Relaxed structures from a DFT study of an O vacancy near the interface of Al2O3 on GaN(0001)

They can include metastable forms and reference structures, such as a clean host or a free molecule. Learned potentials proposed many of the starting structures, and made any amorphous part.

A periodic cell (Al104Ga150H8N150O157, charge +1, net moment 1 μB), relaxed in HSE06:
569
Lattice="11.037 11.47 0 -11.92 11.47 0 -0.3313 -0.3754 23.6772" pbc="T T T"
N -3.619 5.506 0.049
N 0.798 10.095 0.037
N -4.06 16.96 0.045
N 0.352 21.553 0.043
N 2.53 3.999 0.101
N -0.526 4.796 0.106
N -3.181 13.922 0.119
N 8.3 13.928 0.123
N 2.086 15.478 0.072
N -0.964 16.248 0.133
N 0.334 1.687 0.203
N 4.749 6.261 0.165
N 6.96 8.549 0.156
N -4.517 8.559 0.162
N -7.577 9.361 0.201
N 3.905 9.365 0.184
N -5.384 11.64 0.246
N 6.1 11.643 0.238
N -0.103 13.16 0.199
N 4.307 17.739 0.184
N 1.685 7.065 0.256
N -1.433 7.845 0.298
N -2.32 10.897 0.287
N 9.152 10.88 0.296
N 1.24 18.532 0.266
N -1.879 19.295 0.301
Ga 2.549 10.631 0.74
Ga -6.766 12.951 0.683
Ga 4.722 12.958 0.673
Ga -9.766 13.66 0.715
Ga 1.721 13.669 0.7
Ga -4.57 15.204 0.679
Ga 6.917 15.214 0.675
Ga -1.002 3.022 0.764
Ga 1.217 5.245 0.795
Ga -1.899 6.009 0.794
Ga -4.921 6.752 0.782
Ga 3.482 7.573 0.814
Ga 0.345 8.362 0.832
Ga -5.813 9.827 0.84
Ga 5.668 9.83 0.825
Ga -8.938 10.623 0.755
Ga -0.507 11.34 0.803
Ga -1.445 14.475 0.779
Ga -7.607 15.939 0.758
Ga 3.87 15.939 0.754
Ga 0.786 16.71 0.805
Ga -2.345 17.468 0.807
Ga -5.367 18.217 0.772
Ga 3.036 19.04 0.833
Ga -0.104 19.825 0.842
Ga -0.958 22.806 0.803
Ga -2.793 9.09 0.888
Ga 8.68 9.078 0.893
Ga -3.623 12.199 0.86
Ga 7.861 12.203 0.856
N 2.109 2.202 2.686
N -0.978 2.979 2.722
N 4.305 4.492 2.721
N 1.224 5.266 2.742
N -4.953 6.795 2.742
N 6.527 6.789 2.733
N -8.943 10.625 2.721
N 2.539 10.629 2.706
N -0.528 11.38 2.744
N 10.951 11.376 2.748
N -6.741 12.915 2.675
N 4.742 12.918 2.665
N 1.669 13.679 2.673
N -1.423 14.445 2.728
N -4.53 15.2 2.68
N 6.952 15.205 2.679
N 3.862 15.966 2.718
N 0.784 16.737 2.748
N -1.869 6.022 2.751
N 3.435 7.567 2.753
N 0.352 8.337 2.768
N -2.761 9.099 2.812
N 8.719 9.092 2.815
N -5.837 9.86 2.776
N 5.646 9.859 2.762
N -3.639 12.166 2.786
N 7.845 12.166 2.784
N -2.312 17.487 2.758
N 2.991 19.038 2.769
N -0.092 19.805 2.778
Ga 2.99 12.412 3.339
Ga -6.285 14.688 3.339
Ga 5.197 14.691 3.331
Ga 0.346 1.702 3.362
Ga 2.543 3.98 3.359
Ga -0.541 4.756 3.383
Ga -3.64 5.504 3.359
Ga 4.759 6.277 3.356
Ga 1.669 7.048 3.386
Ga -1.424 7.809 3.384
Ga -4.526 8.574 3.412
Ga 6.95 8.572 3.405
Ga -7.615 9.361 3.384
Ga 3.866 9.362 3.366
Ga 0.795 10.117 3.398
Ga -2.303 10.889 3.4
Ga 9.175 10.887 3.402
Ga -5.418 11.659 3.377
Ga 6.063 11.66 3.365
Ga -8.493 12.408 3.353
Ga -0.089 13.173 3.358
Ga -3.198 13.958 3.374
Ga 8.283 13.961 3.369
Ga 2.106 15.451 3.363
Ga -0.981 16.223 3.388
Ga -4.085 16.972 3.361
Ga 4.318 17.747 3.364
Ga 1.226 18.518 3.401
Ga -1.866 19.275 3.395
Ga 0.349 21.586 3.412
N 0.34 1.695 5.326
N 2.533 3.985 5.324
N -0.543 4.753 5.339
N -3.637 5.522 5.314
N 4.753 6.294 5.311
N 1.657 7.047 5.335
N -1.424 7.814 5.337
N 6.958 8.593 5.349
N -7.62 9.364 5.34
N 3.862 9.362 5.318
N 0.779 10.112 5.341
N -2.303 10.888 5.349
N -5.412 11.658 5.332
N 6.07 11.657 5.316
N -8.503 12.409 5.319
N 2.979 12.412 5.3
N -0.099 13.17 5.317
N -3.188 13.945 5.333
N 8.292 13.944 5.33
N -6.284 14.696 5.304
N 5.196 14.7 5.294
N 2.094 15.46 5.324
N -0.982 16.225 5.342
N -4.078 16.991 5.316
N 4.31 17.767 5.321
N -1.862 19.282 5.347
N -4.521 8.596 5.357
N 9.178 10.885 5.354
N 1.217 18.519 5.352
N 0.338 21.581 5.361
Ga 4.307 4.505 5.922
Ga 6.523 6.801 5.946
Ga 3.424 7.574 5.94
Ga 4.741 12.923 5.944
Ga 6.957 15.213 5.949
Ga 3.87 15.974 5.927
Ga -0.097 -0.08 5.998
Ga 2.095 2.205 5.977
Ga -0.979 2.969 5.975
Ga 1.216 5.267 5.979
Ga -1.875 6.03 5.959
Ga -4.954 6.8 5.951
Ga -8.052 7.573 5.96
Ga 0.337 8.327 5.976
Ga -2.739 9.097 5.971
Ga 8.736 9.095 5.973
Ga -5.852 9.875 5.969
Ga 5.627 9.877 5.957
Ga -8.941 10.635 5.988
Ga 2.54 10.634 5.965
Ga -0.535 11.391 5.982
Ga -3.639 12.157 5.964
Ga 7.836 12.156 5.962
Ga -6.743 12.923 5.959
Ga 1.659 13.676 5.968
Ga -1.417 14.44 5.973
Ga -4.52 15.214 5.953
Ga 0.778 16.735 5.987
Ga -2.315 17.498 5.964
Ga -0.103 19.795 5.995
N 2.085 2.205 7.949
N -0.971 2.958 7.94
N -4.077 3.746 7.902
N 4.304 4.518 7.872
N -1.881 6.029 7.91
N -4.946 6.823 7.898
N 6.53 6.823 7.893
N -8.06 7.588 7.917
N 3.415 7.584 7.888
N 0.334 8.322 7.93
N -2.726 9.101 7.923
N 8.751 9.094 7.925
N -5.861 9.892 7.926
N 5.62 9.893 7.907
N 2.524 10.635 7.914
N -0.529 11.383 7.937
N -3.642 12.15 7.924
N 7.834 12.144 7.92
N -6.76 12.93 7.92
N 4.727 12.929 7.894
N 1.649 13.678 7.931
N -1.411 14.434 7.935
N -4.516 15.219 7.908
N 3.868 15.99 7.874
N -2.32 17.498 7.916
N -0.086 -0.093 7.963
N 1.206 5.268 7.952
N -8.953 10.641 7.95
N 0.767 16.74 7.961
N -0.1 19.791 7.956
Ga -2.755 2.458 8.532
Ga 2.558 3.993 8.53
Ga -3.644 5.534 8.55
Ga -6.716 6.309 8.49
Ga 4.754 6.315 8.472
Ga -4.508 8.623 8.514
Ga 6.961 8.627 8.513
Ga 3.853 9.37 8.531
Ga -3.188 13.934 8.534
Ga -6.294 14.72 8.501
Ga 5.183 14.707 8.507
Ga 2.124 15.458 8.531
Ga -4.085 17.013 8.549
Ga 0.331 1.677 8.623
Ga -0.585 4.758 8.569
Ga 1.666 7.069 8.557
Ga -1.424 7.796 8.574
Ga -7.625 9.373 8.559
Ga -10.697 10.09 8.62
Ga 0.779 10.094 8.594
Ga -2.293 10.888 8.57
Ga 9.173 10.882 8.572
Ga -5.419 11.682 8.562
Ga 6.052 11.681 8.568
Ga -8.513 12.414 8.596
Ga 2.978 12.405 8.567
Ga -0.104 13.147 8.605
Ga -1.023 16.228 8.575
Ga 1.23 18.53 8.581
Ga -1.867 19.265 8.581
N -6.704 6.336 10.414
N 4.762 6.338 10.394
N -4.5 8.682 10.449
N 6.964 8.68 10.447
N -6.296 14.744 10.443
N 5.177 14.725 10.442
N -2.753 2.459 10.467
N 2.589 3.993 10.495
N -0.613 4.757 10.544
N -3.674 5.538 10.511
N 1.683 7.049 10.536
N -1.424 7.766 10.528
N -7.64 9.399 10.523
N 3.839 9.38 10.47
N -2.276 10.903 10.52
N 9.189 10.883 10.523
N -5.455 11.739 10.53
N 6.015 11.734 10.529
N 2.952 12.399 10.523
N -3.184 13.942 10.477
N 2.155 15.458 10.491
N -4.117 17.022 10.514
N -1.863 19.233 10.536
N 0.322 1.639 10.636
N -10.675 10.03 10.607
N 0.787 10.038 10.556
N -8.544 12.425 10.596
N -0.113 13.117 10.596
N -1.053 16.229 10.556
N 1.255 18.504 10.572
Ga -4.094 3.726 11.043
Ga 1.209 5.244 10.985
Ga -4.521 15.212 11.031
Ga 0.777 16.687 11.005
Ga -1.029 2.948 11.133
Ga 4.362 4.59 11.051
Ga -4.968 6.876 11.064
Ga 6.488 6.884 11.052
Ga -7.991 7.591 11.104
Ga 3.469 7.598 11.081
Ga -2.71 9.123 11.086
Ga 8.745 9.105 11.09
Ga -5.846 9.929 11.069
Ga 5.605 9.931 11.08
Ga -6.787 13.025 11.139
Ga 1.668 13.684 11.141
Ga -1.442 14.412 11.132
Ga 3.93 16.038 11.065
Ga 2.067 2.26 11.195
Ga 0.326 8.261 11.224
Ga -8.952 10.638 11.227
Ga 2.527 10.615 11.187
Ga -3.639 12.16 11.164
Ga 7.817 12.154 11.172
Ga 4.667 13.011 11.193
Ga -0.118 19.697 11.249
Ga -1.956 6.033 11.268
Ga -12.028 11.266 11.267
Ga -0.518 11.288 11.277
Ga -2.396 17.503 11.274
H -3.624 12.136 12.706
H 7.873 12.111 12.71
O 1.141 5.074 12.814
O -4.875 7.399 12.824
O 6.534 7.37 12.822
O 0.668 16.458 12.837
O -7.572 7.525 12.907
O 3.834 7.5 12.887
O -2.406 8.999 12.917
O -6.126 9.996 12.903
O 5.283 9.982 12.893
O 6.88 14.828 12.865
O -4.574 14.867 12.872
O -7.13 16.302 12.891
O 4.36 16.274 12.9
O -2.9 20.376 12.916
O -1.083 3.025 13.05
O 4.238 13.505 12.986
O -7.175 13.57 12.973
O 1.423 13.863 12.978
O 1.868 2.552 13.085
O -2.467 6.151 13.116
O 0.232 7.919 13.128
O -0.259 10.753 13.079
O 2.547 10.828 13.062
O -1.486 14.455 13.085
O -2.909 17.583 13.14
O -0.248 19.265 13.142
O -0.773 22.095 13.064
O -8.928 10.948 13.275
Al -3.309 7.683 13.653
Al -6.214 14.937 13.74
Al -3.845 19.099 13.659
Al 0.48 3.663 13.784
Al -6.127 8.339 13.828
Al 5.252 8.372 13.808
Al 5.207 14.819 13.759
Al 0.158 14.977 13.763
Al -2.742 2.898 13.896
Al 3.986 6.071 13.932
Al 0.841 6.441 13.893
Al -3.147 14.381 13.874
Al 3.618 17.535 13.916
Al 0.407 17.812 13.929
Al -0.9 9.239 14.05
Al -7.265 10.781 13.996
Al 4.118 10.877 13.989
Al -8.611 13.799 14.089
Al -1.438 20.543 14.078
Al -10.522 10.953 14.245
Al 1.142 11.161 14.267
Al 2.591 13.825 14.351
O -0.345 5.394 14.71
O -3.264 12.806 14.741
O 8.28 12.784 14.743
O 2.009 17.656 14.734
O 2.397 6.221 14.778
O 6.94 8.607 14.846
Al -2.132 5.758 14.917
O -4.483 8.596 14.854
O -0.712 16.736 14.865
Al -2.565 17.208 14.921
O 5.074 6.851 15.045
O -7.139 9.391 15.035
O 4.207 9.394 14.997
O 5.148 11.924 14.978
O 3.758 15.091 14.99
O -7.785 15.164 14.971
O -6.371 6.848 15.072
O -1.859 7.668 15.092
O -6.557 12.023 15.062
O 2.701 12.177 15.144
O -2.313 19.089 15.107
O 0.539 0.719 15.205
O -2.444 4.015 15.181
O 0.727 9.664 15.212
O 9.441 10.216 15.195
O -1.995 10.294 15.224
O 0.031 12.279 15.163
O -5.282 14.444 15.229
O 6.293 14.425 15.206
O -2.961 15.498 15.173
O 0.218 20.946 15.213
Al -1.718 12.021 15.344
O 1.062 14.587 15.276
Al 9.75 11.93 15.372
O 0.836 3.364 15.504
Al -4.889 12.637 15.553
Al 6.633 12.62 15.578
O -3.939 5.914 15.651
O -4.401 17.413 15.671
Al -3.442 9.588 15.919
Al 7.948 9.629 15.919
Al -4.933 7.3 16.142
Al 6.469 7.317 16.124
Al -3.966 4.198 16.304
Al -4.447 15.694 16.304
Al -0.11 4.783 16.45
Al 2.351 6.421 16.545
O -4.272 11.028 16.466
O 7.289 11.091 16.548
Al 4.108 12.296 16.485
Al 2.053 17.981 16.468
Al 0.282 13.53 16.59
Al 0.593 1.958 16.669
Al 4.015 9.113 16.685
Al -7.346 9.156 16.728
Al -7.228 12.362 16.718
O -1.533 13.064 16.75
Al -7.563 15.443 16.717
Al 3.911 15.423 16.723
Al -0.547 16.666 16.657
O -8.804 8.212 16.824
O 0.332 18.185 16.802
O -1.119 1.342 16.862
O -1.718 5.748 16.919
O 2.504 8.17 16.862
Al 0.987 9.183 16.875
Al 0.49 20.31 16.867
O 0.742 6.185 16.997
Al -1.809 7.529 17.032
O -2.171 17.315 16.969
O -3.461 8.245 17.083
O 7.915 8.277 17.082
Al -2.372 19.085 17.056
O -5.621 12.911 17.234
O 5.736 12.888 17.185
O -8.054 13.822 17.288
O 3.404 13.82 17.273
O 3.27 5.196 17.43
O -6.094 8.045 17.378
O 5.282 8.014 17.352
O -0.67 8.857 17.41
O 3.976 10.735 17.445
O -5.982 15.962 17.384
O 5.493 15.975 17.359
O 2.772 16.678 17.395
O -1.213 20.358 17.442
O -7.446 10.773 17.496
O -0.262 15.148 17.469
O -0.173 3.456 17.674
O -2.964 3.76 17.787
O -3.387 15.297 17.77
Al -4.67 11.732 18.044
Al -2.359 13.923 18
Al -1.826 2.443 18.053
Al 6.742 11.836 18.073
O -10.35 12.824 18.086
O 1.082 12.897 18.108
O -9.951 9.764 18.432
O 1.565 9.889 18.463
Al -2.381 5.307 18.672
O -3.345 12.597 18.688
Al -2.853 16.823 18.719
O 8.092 12.639 18.758
O -1.746 7.169 18.959
Al -8.658 13.774 18.98
Al 2.899 13.795 18.968
O -2.252 18.667 19.022
Al -6.387 7.664 19.087
Al 5.058 7.667 19.077
Al -1.174 9.313 19.076
Al -1.641 20.779 19.126
O -5.52 10.768 19.247
O 5.916 10.794 19.236
Al -10.372 11.385 19.163
Al 1.113 11.481 19.195
Al -6.038 16.097 19.219
Al 5.475 16.094 19.183
O 2.106 3.66 19.34
O -2.773 10.099 19.33
Al 4.098 10.653 19.348
O -0.612 11.036 19.267
Al -0.088 14.962 19.347
O -1.06 22.476 19.314
Al 2.919 5.3 19.38
O -6.821 5.998 19.401
O 4.644 6 19.444
O -7.716 8.813 19.418
O 3.737 8.815 19.406
O 8.689 10.104 19.395
Al -7.341 10.641 19.427
O -1.331 13.698 19.447
O 1.738 15.145 19.38
O -1.193 16.435 19.426
Al 2.501 16.794 19.382
O 1.22 18.103 19.432
Al 0.277 3.451 19.471
O 1.686 6.642 19.485
O -0.898 2.134 19.602
O -0.818 4.92 19.601
Al 1.935 8.451 19.638
O -8.503 12.045 19.591
O 2.964 12.079 19.591
O -3.928 5.196 19.695
Al 9.423 11.944 19.715
Al -2.008 11.994 19.684
O -7.132 14.729 19.674
O 4.395 14.736 19.671
O -4.384 16.651 19.714
Al 1.501 19.904 19.651
Al -0.186 6.649 19.806
Al -0.656 18.133 19.841
O 6.484 8.097 19.941
Al -4.322 9.652 19.88
Al 7.107 9.686 19.879
O -4.97 8.081 19.967
O 0.112 8.508 20.053
O -0.339 19.952 20.097
O -10.316 11.148 21.118
O 1.136 11.209 21.127
O 3.05 5.105 21.307
O -7.486 10.609 21.342
O 3.975 10.62 21.314
O -5.186 13.559 21.344
O 0.102 15.102 21.297
O 2.612 16.622 21.307
O 0.551 3.615 21.355
O -2.585 12.11 21.397
O 8.859 12.075 21.44
O 6.292 13.554 21.362
O -9.433 8.629 21.468
O 2.033 8.669 21.458
O -6.115 16.229 21.53
O 5.369 16.248 21.54
O -2.528 3.855 21.606
Al -3.87 5.13 21.644
O -0.662 6.363 21.576
O -4.206 9.75 21.642
O 7.229 9.745 21.648
O -8.524 13.733 21.551
O 2.978 13.758 21.552
Al -6.686 14.402 21.56
Al 4.809 14.415 21.563
O -2.952 15.317 21.588
O -1.156 17.769 21.566
O -3.441 6.921 21.734
O 4.817 7.637 21.742
O -1.433 9.281 21.744
Al -8.763 11.909 21.689
Al 2.729 11.931 21.675
Al -4.319 16.59 21.66
O -3.911 18.381 21.733
O -6.644 7.638 21.751
Al 0.481 9.607 21.762
O -1.895 20.719 21.761
Al 0.035 21.045 21.772
Al 2.241 3.628 21.897
Al -0.877 4.547 21.872
Al -4.836 8.063 21.909
Al 6.621 8.06 21.895
Al -3.578 13.604 21.915
Al 7.907 13.6 21.911
Al 1.804 15.117 21.851
Al -1.307 15.972 21.93
Al 4.475 5.886 21.977
Al -7.816 8.988 22.028
Al 3.657 9.007 22.006
Al 4.045 17.362 22.004
Al -1.836 7.541 22.149
Al -2.695 10.488 22.148
Al 8.754 10.457 22.156
Al -2.304 18.985 22.154
H -0.018 1.295 22.861
H 1.338 6.716 22.915
H -5.68 11.233 22.905
H 5.808 11.24 22.897
H -0.455 12.765 22.858
H 0.911 18.185 22.925
N -8.832 11.974 23.661
N 2.654 11.985 23.651
N -6.664 14.329 23.656
N 4.821 14.341 23.66
